Relaxed surfaces of CsS3Sc2 (P-3m1)

Miller indices refer to the conventional cell with roughly a = 3.8 Å, c = 11.0 Å. A slab's termination, or an adsorbate's site, needn't be the most stable one. Unless it was free, the lattice is the bulk crystal's, which may come from another functional.

A (01-12) slab (5 Cs, 15 S and 10 Sc atoms), relaxed in r2SCAN+rVV10:
30
Lattice="3.7765 0 0 0 12.765 0 0 0 28.3912" pbc="T T F"
S 1.888 2.889 8.111
Cs 0 12.632 8.102
S 1.888 6.372 8.611
Sc 0 4.468 8.663
S 1.888 9.881 8.858
Sc 0 8.169 9.051
S 0 4.436 11.112
Cs 1.888 1.586 11.264
Sc 1.888 6.218 11.32
S 0 8.041 11.528
Sc 1.888 9.888 11.49
S 0 11.619 11.663
S 1.888 6.132 13.911
Sc 0 7.85 14.128
Cs 0 3.352 14.196
S 1.888 9.734 14.196
Sc 0 11.619 14.263
S 1.888 0.572 14.481
S 0 7.849 16.728
Sc 1.888 9.581 16.901
S 0 11.427 16.864
Sc 1.888 0.485 17.072
Cs 1.888 5.117 17.127
S 0 2.267 17.279
Sc 0 11.299 19.34
S 1.888 9.588 19.534
Sc 0 2.236 19.728
S 1.888 0.332 19.781
S 1.888 3.815 20.281
Cs 0 6.836 20.289

A (0001) slab (2 Cs, 6 S and 4 Sc atoms), relaxed in r2SCAN+rVV10:
12
Lattice="3.7765 0 0 0 6.541 0 0 0 27.3418" pbc="T T F"
Cs 0 6.507 8.37
S 0 2.192 10.76
S 1.888 5.441 10.787
Sc 1.888 1.115 12.112
Sc 0 4.336 12.125
S 0 -0.001 13.662
S 1.888 3.271 13.68
Sc 0 2.156 15.23
Sc 1.888 5.476 15.216
S 1.888 1.079 16.582
S 0 4.371 16.555
Cs 1.888 3.304 18.972

A (10-10) slab (5 Cs, 15 S and 10 Sc atoms), relaxed in r2SCAN+rVV10:
30
Lattice="3.7765 0 0 0 10.9618 0 0 0 33.8228" pbc="T T F"
S 1.888 3.04 8.126
Sc 0 3.961 9.395
Cs 1.888 0.229 9.711
S 1.888 5.591 10.426
S 0 2.532 11.434
Sc 0 6.839 11.727
S 1.888 8.423 12.398
Sc 1.888 3.964 12.594
Cs 0 10.952 13.545
S 0 5.413 13.74
Sc 1.888 7 14.691
S 1.888 2.55 14.754
Sc 0 3.911 15.847
S 0 8.381 15.776
Cs 1.888 0 16.911
S 1.888 5.481 16.911
S 0 2.581 18.047
Sc 0 7.051 17.976
Sc 1.888 3.962 19.132
S 1.888 8.411 19.068
S 0 5.548 20.083
Cs 0 0.01 20.278
Sc 1.888 6.998 21.229
S 1.888 2.538 21.425
Sc 0 4.122 22.096
S 0 8.43 22.389
S 1.888 5.371 23.397
Cs 1.888 10.733 24.112
Sc 0 7 24.428
S 1.888 7.921 25.697

A (20-21) slab (7 Cs, 21 S and 14 Sc atoms), relaxed in r2SCAN+rVV10 with the first 17 atoms held:
42
Lattice="3.7765 0 0 1.8882 22.1662 0 0 0 29.6342" pbc="T T F"
Sc 1.888 3.109 12.705
S 3.776 12.755 13.042
Cs 1.888 21.201 13.2
S 1.888 7.481 13.357
Sc 3.776 17.126 13.694
S 3.776 4.456 14.008
Sc 1.888 13.951 14.323
S 1.888 1.431 14.659
Cs 3.776 9.877 14.817
S 1.888 18.322 14.975
Sc 1.888 5.802 15.312
S 3.776 15.298 15.626
Sc 3.776 2.627 15.94
S 1.888 12.273 16.277
Cs 3.776 20.718 16.434
S 3.776 6.998 16.592
Sc 1.888 16.644 16.929
S 1.888 2.833 8.196
S 3.776 16.418 9.348
Cs 3.776 21.952 9.372
Sc 3.776 3.58 9.558
S 1.888 13.233 9.727
Sc 1.888 17.417 10.627
S 1.888 5.078 10.819
Sc 3.776 14.296 10.807
Cs 1.888 10.494 11.237
S 3.776 1.872 11.374
S 3.776 18.889 11.676
Sc 3.776 6.128 12.286
S 1.888 15.728 12.434
S 1.888 3.963 16.95
Sc 3.776 13.608 17.35
S 3.776 0.977 18.325
Sc 3.776 5.084 18.284
S 3.776 17.891 18.262
S 1.888 14.673 18.823
Sc 1.888 2.532 18.896
Cs 1.888 8.462 18.937
S 1.888 4.929 19.996
Sc 3.776 16.161 20.063
Cs 1.888 19.907 20.268
S 1.888 16.885 21.457

A (10-11) slab (10 Cs, 30 S and 20 Sc atoms), relaxed in r2SCAN+rVV10:
60
Lattice="3.7765 0 0 0 22.8785 0 0 0 32.05" pbc="T T F"
S 1.888 2.291 8.199
S 0 5.5 8.347
S 0 15.215 8.534
Cs 1.888 22.198 9.211
Cs 0 10.928 9.32
Sc 0 3.172 9.439
Sc 1.888 6.273 9.78
Sc 0 17.351 9.982
Sc 1.888 14.748 10.18
S 1.888 18.818 10.754
S 0 7.59 11.017
S 0 1.258 11.348
S 1.888 4.312 11.301
S 1.888 12.607 11.526
S 0 15.662 11.737
Cs 0 20.994 12.668
Sc 0 5.534 12.777
Sc 1.888 2.185 12.852
Cs 1.888 9.616 12.878
Sc 1.888 16.951 12.874
Sc 0 13.597 13.125
S 1.888 6.513 14.176
S 0 3.37 14.332
S 0 17.945 14.322
S 1.888 0.262 14.552
S 1.888 14.813 14.598
S 0 11.711 14.804
Sc 1.888 4.533 15.803
Sc 0 1.275 16.004
Cs 0 8.634 16.025
Sc 0 15.993 16.046
Cs 1.888 20.073 16.025
Sc 1.888 12.735 16.247
S 0 5.557 17.246
S 1.888 2.455 17.452
S 1.888 17.006 17.498
S 0 13.898 17.718
S 0 22.202 17.728
S 1.888 10.755 17.874
Sc 0 3.671 18.926
Sc 1.888 0.317 19.176
Cs 1.888 7.652 19.172
Sc 1.888 15.083 19.198
Sc 0 11.734 19.273
Cs 0 19.153 19.382
S 0 1.607 20.313
S 1.888 4.661 20.524
S 1.888 12.956 20.749
S 0 16.01 20.702
S 0 9.678 21.033
S 1.888 21.329 21.296
Sc 1.888 2.52 21.87
Sc 0 22.796 22.068
Sc 1.888 10.995 22.27
Sc 0 14.096 22.611
Cs 0 6.341 22.73
Cs 1.888 17.949 22.839
S 0 2.053 23.516
S 0 11.768 23.703
S 1.888 14.977 23.851
